Relaxed structures from a DFT study of interstitial F in amorphous Ga-Zn oxide (Ga:Zn = 1:5)

They can include metastable forms and reference structures, such as a clean host or a free molecule. Learned potentials proposed many of the starting structures, and made any amorphous part.

A periodic cell (FGa12O78Zn60, charge -1), relaxed in r2SCAN:
151
Lattice="12.4633 0 0 0 12.4633 0 0 0 12.4633" pbc="T T T"
O 7.26 3.246 0.132
O 2.173 4.35 0.144
O 7.248 7.053 0.438
O 6.401 12.453 0.61
O 2.93 11.787 0.806
O 5.188 9.567 0.893
Zn 0.466 4.911 0.998
O 3.212 6.949 0.972
Zn 7.312 9.03 1.045
O 0.18 9.14 0.992
O 4.603 2.55 1.138
Zn 11.906 7.318 1.066
Zn 2.709 2.754 1.191
O 11.85 3.363 1.187
O 10.024 7.87 1.248
Zn 10.655 9.793 1.24
Zn 7.407 1.545 1.269
Zn 9.928 3.766 1.448
Zn 4.832 11.546 1.381
Zn 10.262 0.355 1.539
Zn 6.493 6.004 1.801
Ga 4.257 8.259 1.78
Zn 1.667 0.157 2.025
O 12.172 0.557 1.959
O 9.249 1.95 2.025
Zn 1.444 9.494 2.292
O 0.421 6.303 2.458
Zn 2.351 6.384 2.699
O 10.35 11.083 2.67
O 1.926 1.981 2.778
Zn 12.446 2.363 2.757
Zn 5.372 3.033 2.878
O 10.004 5.104 2.853
O 5.523 7.475 2.854
O 7.89 9.313 2.859
Zn 9.57 6.996 2.99
O 2.879 8.501 3.004
O 6.127 4.762 3.119
O 6.878 1.696 3.15
O 1.276 11.087 3.301
O 4.652 11.464 3.337
Zn 11.963 11.859 3.566
O 3.018 5.039 3.878
Ga 6.908 8.145 3.891
Zn 9.459 9.807 3.91
Zn 5.546 0.613 3.957
Zn 8.663 1.972 3.954
O 7.995 6.713 4.116
O 11.277 2.744 4.181
O 10.714 8.127 4.211
Zn 12.229 6.874 4.284
Zn 2.901 11.252 4.305
O 4.597 2.285 4.542
Ga 10.481 4.372 4.466
Zn 4.776 5.454 4.507
Zn 2.688 2.108 4.56
Zn 7.467 4.949 4.661
Zn 3.188 8.05 4.943
Zn 5.4 10.543 5.035
O 8.85 3.682 5.121
O 1.511 7.034 5.164
O 11.913 0.192 5.365
Zn 1.773 4.995 5.4
O 6.596 9.103 5.433
O 2.558 0.304 5.49
O 11.531 5.434 5.544
O 3.578 9.865 5.508
O 8.9 0.914 5.667
O 1.449 3.082 5.746
O 4.643 7.024 5.724
O 5.783 12.317 5.749
Zn 12.092 2.235 5.846
O 9.645 10.226 5.833
Zn 10.187 12.013 5.82
O 5.961 4.464 5.853
Zn 10.503 8.307 6.152
Zn 5.569 2.643 6.296
Zn 0.95 12.275 6.491
Zn 4.101 0.315 6.685
Ga 5.873 7.989 6.735
Zn 7.393 0.212 6.766
Zn 9.072 2.623 6.829
Zn 1.223 7.239 7.073
O 10.982 3.035 7.319
O 12.01 8.154 7.362
Zn 3.129 9.905 7.393
O 4.109 2.104 7.512
O 7.217 2.1 7.478
Zn 2.17 2.566 7.485
Zn 11.767 4.938 7.479
O 1.411 5.296 7.484
Zn 5.622 5.338 7.458
O 6.89 6.751 7.593
Zn 8.675 9.842 7.6
O 9.299 8.025 7.698
O 1.327 10.878 7.75
O 7.278 11.096 7.891
O 0.906 1.185 8
O 5.167 8.971 8.139
O 4.077 11.486 8.083
O 2.388 8.299 8.237
Zn 0.58 9.355 8.543
O 4.28 5.744 8.634
Ga 5.646 10.723 8.637
Zn 11.819 2.064 8.874
Ga 2.618 5.119 8.882
Zn 8.158 6.905 8.994
Zn 10.789 7.686 9.002
Zn 1.912 12.171 9.04
O 11.5 5.788 9.222
Zn 3.972 7.636 9.158
F 9.878 10.33 9.184
O 10.691 0.572 9.375
Zn 7.029 2.046 9.398
O 2.481 3.353 9.366
Zn 4.018 2.007 9.481
O 8.822 2.877 10.008
O 12.386 8.551 10.141
O 3.115 0.516 10.246
O 7.451 5.444 10.218
O 7.777 0.426 10.434
O 5.521 2.598 10.441
O 2.299 6.101 10.449
Zn 0.494 6.748 10.437
Ga 9.427 1.215 10.536
O 9.301 7.641 10.471
O 5.587 10.909 10.477
O 12.079 3.07 10.588
Zn 11.372 11.88 10.743
Zn 11.135 4.766 10.877
O 4.732 7.627 10.931
Zn 9.318 9.522 10.908
O 0.871 11.479 10.926
Zn 1.525 3.24 11.024
Ga 8.196 4.106 11.222
Zn 6.163 6.393 11.24
Zn 5.302 9.312 11.424
Ga 6.949 11.678 11.509
Zn 0.186 9.734 11.615
Ga 2.232 0.055 11.745
O 7.734 10.028 11.914
O 10.747 10.414 11.867
Ga 3.287 5.8 12.017
O 10.418 0.836 12.075
Ga 5.456 3.266 12.145
O 4.973 5.058 12.104
O 12.163 6.071 12.068
O 9.612 4.83 12.178
Zn 9.154 6.815 12.24
O 1.516 1.681 12.315
Zn 11.995 1.951 12.319

A periodic cell (FGa12O78Zn60, charge -1), relaxed in HSE06:
151
Lattice="12.4633 0 0 0 12.4633 0 0 0 12.4633" pbc="T T T"
O 7.239 3.249 0.119
O 2.148 4.35 0.144
O 7.26 7.05 0.481
O 6.388 12.453 0.605
O 2.922 11.79 0.793
O 5.163 9.564 0.879
Zn 0.444 4.915 0.992
O 3.225 6.922 0.966
O 0.203 9.146 0.977
O 4.597 2.562 1.126
Zn 11.928 7.331 1.054
Zn 7.296 9.043 1.052
Zn 2.705 2.757 1.18
O 11.842 3.36 1.187
O 10.045 7.873 1.245
Zn 10.673 9.793 1.235
Zn 7.389 1.552 1.265
Zn 9.924 3.763 1.45
Zn 4.825 11.541 1.383
Zn 10.27 0.362 1.543
Ga 4.254 8.241 1.764
Zn 1.666 0.169 2.016
O 12.174 0.56 1.963
O 9.239 1.942 2.023
Zn 6.622 6.07 1.966
Zn 1.461 9.511 2.278
O 0.421 6.305 2.452
Zn 2.351 6.379 2.7
O 10.372 11.079 2.671
O 1.927 1.986 2.772
Zn 12.444 2.364 2.753
Zn 5.365 3.036 2.868
O 10.013 5.097 2.857
O 5.526 7.533 2.857
O 7.894 9.344 2.867
Zn 9.594 6.992 2.979
O 2.874 8.486 2.982
O 6.868 1.7 3.143
O 6.099 4.758 3.163
O 1.297 11.096 3.291
O 4.662 11.463 3.338
Zn 11.983 11.856 3.562
O 3.004 5.041 3.896
Ga 6.908 8.188 3.892
Zn 9.476 9.815 3.908
Zn 5.543 0.616 3.963
Zn 8.646 1.972 3.95
O 7.925 6.681 3.962
O 11.286 2.747 4.185
O 10.7 8.114 4.221
Zn 12.234 6.871 4.282
Zn 2.916 11.252 4.306
O 4.593 2.284 4.538
Ga 10.486 4.365 4.463
Zn 2.685 2.102 4.559
Zn 4.755 5.423 4.557
Zn 7.446 4.939 4.685
Zn 3.199 8.053 4.926
O 8.85 3.692 5.115
Zn 5.403 10.545 5.055
O 1.513 7.046 5.158
O 11.919 0.186 5.362
Zn 1.756 4.993 5.407
O 6.609 9.098 5.449
O 2.566 0.297 5.493
O 11.534 5.429 5.534
O 3.584 9.864 5.509
O 8.898 0.916 5.665
O 4.656 7.035 5.703
O 5.791 12.322 5.747
O 1.451 3.074 5.752
O 9.67 10.237 5.831
Zn 10.194 12.031 5.827
Zn 12.093 2.239 5.851
O 5.958 4.455 5.898
Zn 10.521 8.325 6.163
Zn 5.553 2.632 6.298
Zn 0.959 12.271 6.484
Zn 4.104 0.296 6.696
Ga 5.881 7.964 6.732
Zn 7.392 0.216 6.771
Zn 9.059 2.628 6.818
Zn 1.244 7.238 7.066
O 10.97 3.046 7.314
O 12.025 8.146 7.359
Zn 3.131 9.922 7.398
O 4.099 2.085 7.511
O 7.216 2.096 7.486
Zn 2.166 2.549 7.487
Zn 11.758 4.947 7.476
O 1.403 5.296 7.488
Zn 5.685 5.315 7.529
O 6.931 6.736 7.563
Zn 8.705 9.855 7.596
O 9.31 8.031 7.704
O 1.328 10.883 7.752
O 7.3 11.095 7.892
O 0.87 1.192 7.99
O 4.129 11.455 8.071
O 2.404 8.306 8.226
O 5.216 8.939 8.152
Zn 0.598 9.339 8.528
O 4.258 5.747 8.591
Ga 5.679 10.694 8.632
Zn 11.786 2.075 8.871
Ga 2.616 5.11 8.876
Zn 8.167 6.906 9
Zn 10.796 7.695 9.005
Zn 3.987 7.626 9.147
Zn 1.796 12.191 9.072
O 11.482 5.792 9.221
F 9.895 10.334 9.191
O 10.672 0.583 9.385
Zn 7.035 2.024 9.409
O 2.481 3.35 9.36
Zn 4.006 1.981 9.477
O 8.81 2.882 10.027
O 12.403 8.551 10.135
O 3.093 0.486 10.22
O 7.436 5.467 10.24
O 5.513 2.553 10.437
O 2.281 6.082 10.437
Zn 0.481 6.74 10.429
O 7.787 0.421 10.454
O 9.3 7.653 10.477
O 5.621 10.889 10.469
Ga 9.422 1.226 10.551
O 12.073 3.076 10.586
Zn 11.35 11.888 10.753
Zn 11.121 4.769 10.875
O 4.723 7.626 10.931
Zn 9.32 9.531 10.916
O 0.856 11.5 10.92
Zn 1.517 3.249 11.016
Ga 8.178 4.119 11.225
Zn 6.151 6.393 11.319
Zn 5.232 9.325 11.417
Ga 6.954 11.672 11.519
Zn 0.186 9.741 11.601
Ga 2.236 0.058 11.736
O 10.759 10.414 11.868
O 4.92 5.017 11.999
Ga 3.265 5.785 12.003
O 7.771 10.059 11.953
O 10.423 0.842 12.075
Ga 5.442 3.257 12.123
O 12.151 6.073 12.062
O 9.598 4.83 12.177
Zn 9.154 6.821 12.242
O 1.521 1.679 12.301
Zn 11.999 1.962 12.314
